Relaxed structures from a DFT study of the reaction PH2C(CH3)3(g) → PHC(CH3)3* + H* (dissociative adsorption; PHC(CH3)3 goes to the Ga atom and H to the As atom) at a threefold atom at the trench's edge and the dimer atom that it bears (bare Ga and bare As) on clean GaAs(001)-β2(2×4)

They can include metastable forms and reference structures, such as a clean host or a free molecule. Learned potentials proposed many of the starting structures, and made any amorphous part.

A slab (As56C4Ga44H35P), relaxed in r2SCAN+rVV10 with the first 56 atoms held:
140
Lattice="15.9741 0 0 0 15.9741 0 0 0 25" pbc="T T F"
H 0.833 0 6
H 3.16 0 6
H 7.154 0 6
H 8.82 0 6
H 11.147 0 6
H 15.141 0 6
H 3.16 3.994 6
H 4.827 3.994 6
H 7.154 3.994 6
H 11.147 3.994 6
H 12.814 3.994 6
H 15.141 3.994 6
H 0.833 7.987 6
H 3.16 7.987 6
H 7.154 7.987 6
H 8.82 7.987 6
H 11.147 7.987 6
H 15.141 7.987 6
H 3.16 11.981 6
H 4.827 11.981 6
H 7.154 11.981 6
H 11.147 11.981 6
H 12.814 11.981 6
H 15.141 11.981 6
As 1.997 0 6.994
As 5.99 0 6.994
As 9.984 0 6.994
As 13.977 0 6.994
As 1.997 3.994 6.994
As 5.99 3.994 6.994
As 9.984 3.994 6.994
As 13.977 3.994 6.994
As 1.997 7.987 6.994
As 5.99 7.987 6.994
As 9.984 7.987 6.994
As 13.977 7.987 6.994
As 1.997 11.981 6.994
As 5.99 11.981 6.994
As 9.984 11.981 6.994
As 13.977 11.981 6.994
Ga 1.997 1.997 8.406
Ga 5.99 1.997 8.406
Ga 9.984 1.997 8.406
Ga 13.977 1.997 8.406
Ga 1.997 5.99 8.406
Ga 5.99 5.99 8.406
Ga 9.984 5.99 8.406
Ga 13.977 5.99 8.406
Ga 1.997 9.984 8.406
Ga 5.99 9.984 8.406
Ga 9.984 9.984 8.406
Ga 13.977 9.984 8.406
Ga 1.997 13.977 8.406
Ga 5.99 13.977 8.406
Ga 9.984 13.977 8.406
Ga 13.977 13.977 8.406
As 4.014 2.009 9.809
As 11.973 1.962 9.76
As 0.047 2.076 9.76
As 8.003 2.08 9.804
As 8.002 5.907 9.801
As 4.015 5.981 9.813
As 4.015 9.993 9.81
As 11.973 9.954 9.759
As 0.047 10.065 9.759
As 8.004 10.055 9.805
As 8.004 13.892 9.806
As 4.015 13.965 9.811
As 12.046 5.993 9.908
As 15.957 5.954 9.896
As 15.955 13.94 9.901
As 12.049 13.978 9.906
Ga 8.053 0 11.065
Ga 8.057 7.976 11.079
Ga 4.08 0.001 11.156
Ga 12.33 0.074 11.231
Ga 15.789 0.107 11.166
Ga 4.086 7.988 11.164
Ga 12.298 8.071 11.239
Ga 15.795 8.092 11.158
Ga 12.162 3.884 11.277
Ga 15.934 3.925 11.346
Ga 4.108 3.994 11.291
Ga 8.047 3.997 11.347
Ga 12.198 11.875 11.275
Ga 4.106 11.978 11.288
Ga 8.052 11.972 11.345
Ga 15.922 11.908 11.353
As 10.126 7.976 12.418
As 10.147 15.967 12.415
As 1.953 0.013 12.453
As 6.09 -0.001 12.466
As 1.953 8.001 12.454
As 6.093 7.981 12.475
As 14.076 0.744 12.821
As 14.035 3.278 12.789
As 2.094 3.993 12.767
As 6.066 3.998 12.848
As 10.06 3.989 12.751
As 14.078 8.721 12.802
As 14.035 11.255 12.816
As 2.095 11.977 12.764
As 6.069 11.974 12.847
As 10.083 11.964 12.775
Ga 9.477 1.849 13.788
Ga 2.688 1.853 13.82
Ga 2.679 6.145 13.806
Ga 2.69 9.84 13.824
Ga 9.458 9.823 13.812
Ga 2.676 14.127 13.801
Ga 9.471 14.113 13.796
Ga 9.772 6.144 13.989
Ga 6.087 1.799 14.097
Ga 6.105 6.192 14.12
Ga 6.091 9.773 14.112
Ga 6.084 14.176 14.098
H 12.974 5.761 14.18
P 11.96 6.153 15.082
H 12.192 3.249 15.459
H 12.436 7.428 15.452
As 4.143 1.249 15.607
As 8.042 1.256 15.6
As 4.128 6.726 15.598
As 8.037 6.697 15.604
As 4.139 9.235 15.614
As 8.04 9.211 15.63
As 4.132 14.716 15.596
As 8.036 14.719 15.604
H 14.302 4.582 16.034
H 10.631 3.733 16.164
C 11.712 3.714 16.324
C 12.265 5.117 16.587
C 13.769 5.061 16.858
H 14.187 6.057 17.015
H 11.908 3.084 17.196
H 10.447 5.853 17.554
H 13.946 4.476 17.764
C 11.518 5.776 17.751
H 11.904 6.775 17.964
H 11.653 5.166 18.647

A slab (As56C4Ga44H35P), relaxed in r2SCAN+rVV10 with the first 56 atoms held:
140
Lattice="15.9741 0 0 0 15.9741 0 0 0 25" pbc="T T F"
H 0.833 0 6
H 3.16 0 6
H 7.154 0 6
H 8.82 0 6
H 11.147 0 6
H 15.141 0 6
H 3.16 3.994 6
H 4.827 3.994 6
H 7.154 3.994 6
H 11.147 3.994 6
H 12.814 3.994 6
H 15.141 3.994 6
H 0.833 7.987 6
H 3.16 7.987 6
H 7.154 7.987 6
H 8.82 7.987 6
H 11.147 7.987 6
H 15.141 7.987 6
H 3.16 11.981 6
H 4.827 11.981 6
H 7.154 11.981 6
H 11.147 11.981 6
H 12.814 11.981 6
H 15.141 11.981 6
As 1.997 0 6.994
As 5.99 0 6.994
As 9.984 0 6.994
As 13.977 0 6.994
As 1.997 3.994 6.994
As 5.99 3.994 6.994
As 9.984 3.994 6.994
As 13.977 3.994 6.994
As 1.997 7.987 6.994
As 5.99 7.987 6.994
As 9.984 7.987 6.994
As 13.977 7.987 6.994
As 1.997 11.981 6.994
As 5.99 11.981 6.994
As 9.984 11.981 6.994
As 13.977 11.981 6.994
Ga 1.997 1.997 8.406
Ga 5.99 1.997 8.406
Ga 9.984 1.997 8.406
Ga 13.977 1.997 8.406
Ga 1.997 5.99 8.406
Ga 5.99 5.99 8.406
Ga 9.984 5.99 8.406
Ga 13.977 5.99 8.406
Ga 1.997 9.984 8.406
Ga 5.99 9.984 8.406
Ga 9.984 9.984 8.406
Ga 13.977 9.984 8.406
Ga 1.997 13.977 8.406
Ga 5.99 13.977 8.406
Ga 9.984 13.977 8.406
Ga 13.977 13.977 8.406
As 4.014 2.005 9.807
As 11.97 1.964 9.769
As 0.049 2.077 9.752
As 8.004 2.075 9.807
As 8.005 5.897 9.813
As 4.014 5.976 9.809
As 4.014 9.99 9.807
As 11.972 9.954 9.761
As 0.046 10.064 9.759
As 8.004 10.064 9.805
As 8.006 13.913 9.815
As 4.014 13.961 9.807
As 12.046 5.994 9.905
As 15.958 5.961 9.892
As 15.954 13.935 9.895
As 12.047 13.981 9.907
Ga 8.069 0.016 11.102
Ga 15.802 0.103 11.146
Ga 8.054 7.981 11.067
Ga 12.295 0.07 11.249
Ga 4.079 7.983 11.155
Ga 12.328 8.064 11.231
Ga 15.786 8.096 11.165
Ga 4.082 15.969 11.15
Ga 12.162 3.898 11.283
Ga 15.951 3.931 11.327
Ga 4.111 3.989 11.287
Ga 12.195 11.879 11.273
Ga 4.101 11.974 11.284
Ga 8.048 11.985 11.344
Ga 8.057 3.976 11.365
Ga 15.918 11.906 11.351
As 1.951 0.006 12.44
As 1.951 7.996 12.45
As 10.146 7.994 12.42
As 10.137 0.026 12.463
As 6.088 7.978 12.466
As 6.078 15.968 12.47
As 14.091 0.755 12.783
As 14.058 3.293 12.763
As 2.096 3.988 12.757
As 6.061 3.975 12.85
As 10.072 3.954 12.793
As 14.075 8.724 12.818
As 14.032 11.263 12.814
As 2.089 11.97 12.758
As 6.058 11.972 12.843
As 10.078 11.969 12.778
Ga 2.661 1.845 13.819
Ga 2.674 6.137 13.799
Ga 9.49 6.121 13.783
Ga 2.682 9.834 13.821
Ga 9.456 9.831 13.815
Ga 2.656 14.12 13.797
Ga 9.439 14.117 13.794
Ga 6.053 1.776 14.117
Ga 9.726 1.817 14.063
Ga 6.08 6.174 14.093
Ga 6.078 9.771 14.103
Ga 6.05 14.17 14.101
H 12.839 2.451 14.942
H 12.905 15.344 15.146
As 4.089 1.244 15.614
As 7.948 1.244 15.621
P 11.65 2.001 15.562
As 4.129 6.722 15.594
As 8.039 6.707 15.59
As 4.134 9.229 15.61
As 8.024 9.216 15.617
As 4.093 14.709 15.6
As 7.991 14.706 15.608
H 11.247 15.003 15.695
C 12.247 15.308 16.017
H 11.401 3.097 16.415
H 14.316 1.078 16.474
H 12.622 14.542 16.701
C 12.192 0.675 16.753
C 13.579 1.05 17.279
H 10.172 0.374 17.531
H 13.573 2.019 17.78
C 11.175 0.609 17.893
H 13.898 0.297 18.006
H 11.129 1.546 18.45
H 11.475 15.792 18.586

A slab (As56C4Ga44H35P), relaxed in r2SCAN+rVV10 with the first 56 atoms held:
140
Lattice="15.9741 0 0 0 15.9741 0 0 0 25" pbc="T T F"
H 0.833 0 6
H 3.16 0 6
H 7.154 0 6
H 8.82 0 6
H 11.147 0 6
H 15.141 0 6
H 3.16 3.994 6
H 4.827 3.994 6
H 7.154 3.994 6
H 11.147 3.994 6
H 12.814 3.994 6
H 15.141 3.994 6
H 0.833 7.987 6
H 3.16 7.987 6
H 7.154 7.987 6
H 8.82 7.987 6
H 11.147 7.987 6
H 15.141 7.987 6
H 3.16 11.981 6
H 4.827 11.981 6
H 7.154 11.981 6
H 11.147 11.981 6
H 12.814 11.981 6
H 15.141 11.981 6
As 1.997 0 6.994
As 5.99 0 6.994
As 9.984 0 6.994
As 13.977 0 6.994
As 1.997 3.994 6.994
As 5.99 3.994 6.994
As 9.984 3.994 6.994
As 13.977 3.994 6.994
As 1.997 7.987 6.994
As 5.99 7.987 6.994
As 9.984 7.987 6.994
As 13.977 7.987 6.994
As 1.997 11.981 6.994
As 5.99 11.981 6.994
As 9.984 11.981 6.994
As 13.977 11.981 6.994
Ga 1.997 1.997 8.406
Ga 5.99 1.997 8.406
Ga 9.984 1.997 8.406
Ga 13.977 1.997 8.406
Ga 1.997 5.99 8.406
Ga 5.99 5.99 8.406
Ga 9.984 5.99 8.406
Ga 13.977 5.99 8.406
Ga 1.997 9.984 8.406
Ga 5.99 9.984 8.406
Ga 9.984 9.984 8.406
Ga 13.977 9.984 8.406
Ga 1.997 13.977 8.406
Ga 5.99 13.977 8.406
Ga 9.984 13.977 8.406
Ga 13.977 13.977 8.406
As 4.014 2.009 9.809
As 11.973 1.962 9.76
As 0.047 2.075 9.76
As 8.003 2.08 9.803
As 8.002 5.909 9.801
As 4.015 5.981 9.813
As 4.015 9.993 9.81
As 11.973 9.954 9.759
As 0.047 10.065 9.76
As 8.004 10.054 9.806
As 8.004 13.892 9.806
As 4.016 13.966 9.812
As 12.047 5.993 9.908
As 15.956 5.954 9.896
As 15.955 13.94 9.901
As 12.049 13.977 9.906
Ga 8.054 0 11.065
Ga 8.058 7.975 11.082
Ga 4.08 0.001 11.156
Ga 12.331 0.074 11.231
Ga 15.788 0.107 11.168
Ga 4.085 7.989 11.163
Ga 12.297 8.07 11.239
Ga 15.794 8.092 11.16
Ga 12.162 3.883 11.277
Ga 15.934 3.925 11.344
Ga 4.108 3.994 11.29
Ga 8.046 3.998 11.345
Ga 12.198 11.876 11.274
Ga 4.106 11.978 11.288
Ga 8.052 11.972 11.345
Ga 15.922 11.908 11.353
As 10.128 7.973 12.422
As 10.147 15.964 12.414
As 1.953 0.013 12.453
As 6.091 0 12.467
As 1.953 8.001 12.454
As 6.092 7.983 12.475
As 10.058 3.989 12.748
As 14.074 0.743 12.822
As 14.037 3.279 12.788
As 2.094 3.993 12.766
As 6.066 3.999 12.847
As 14.076 8.721 12.805
As 14.035 11.256 12.816
As 2.095 11.977 12.764
As 6.069 11.975 12.847
As 10.083 11.963 12.775
Ga 9.477 1.849 13.784
Ga 2.689 1.853 13.82
Ga 2.679 6.144 13.805
Ga 2.689 9.839 13.824
Ga 9.46 9.823 13.811
Ga 2.678 14.127 13.801
Ga 9.472 14.112 13.798
Ga 9.771 6.14 13.994
Ga 6.089 1.8 14.098
Ga 6.103 6.193 14.118
Ga 6.091 9.775 14.112
Ga 6.085 14.177 14.099
H 12.978 5.758 14.194
P 11.957 6.137 15.094
H 12.206 3.228 15.452
H 12.425 7.411 15.478
As 4.144 1.25 15.607
As 8.046 1.259 15.601
As 4.128 6.726 15.598
As 8.032 6.703 15.604
As 4.139 9.235 15.613
As 8.04 9.215 15.628
As 4.132 14.717 15.596
As 8.037 14.721 15.605
H 14.3 4.566 16.041
H 10.637 3.695 16.15
C 11.716 3.684 16.317
C 12.259 5.088 16.592
C 13.762 5.037 16.866
H 14.176 6.033 17.03
H 11.914 3.05 17.186
H 10.436 5.813 17.56
H 13.941 4.445 17.769
C 11.506 5.73 17.76
H 11.895 6.724 17.99
H 11.635 5.106 18.647
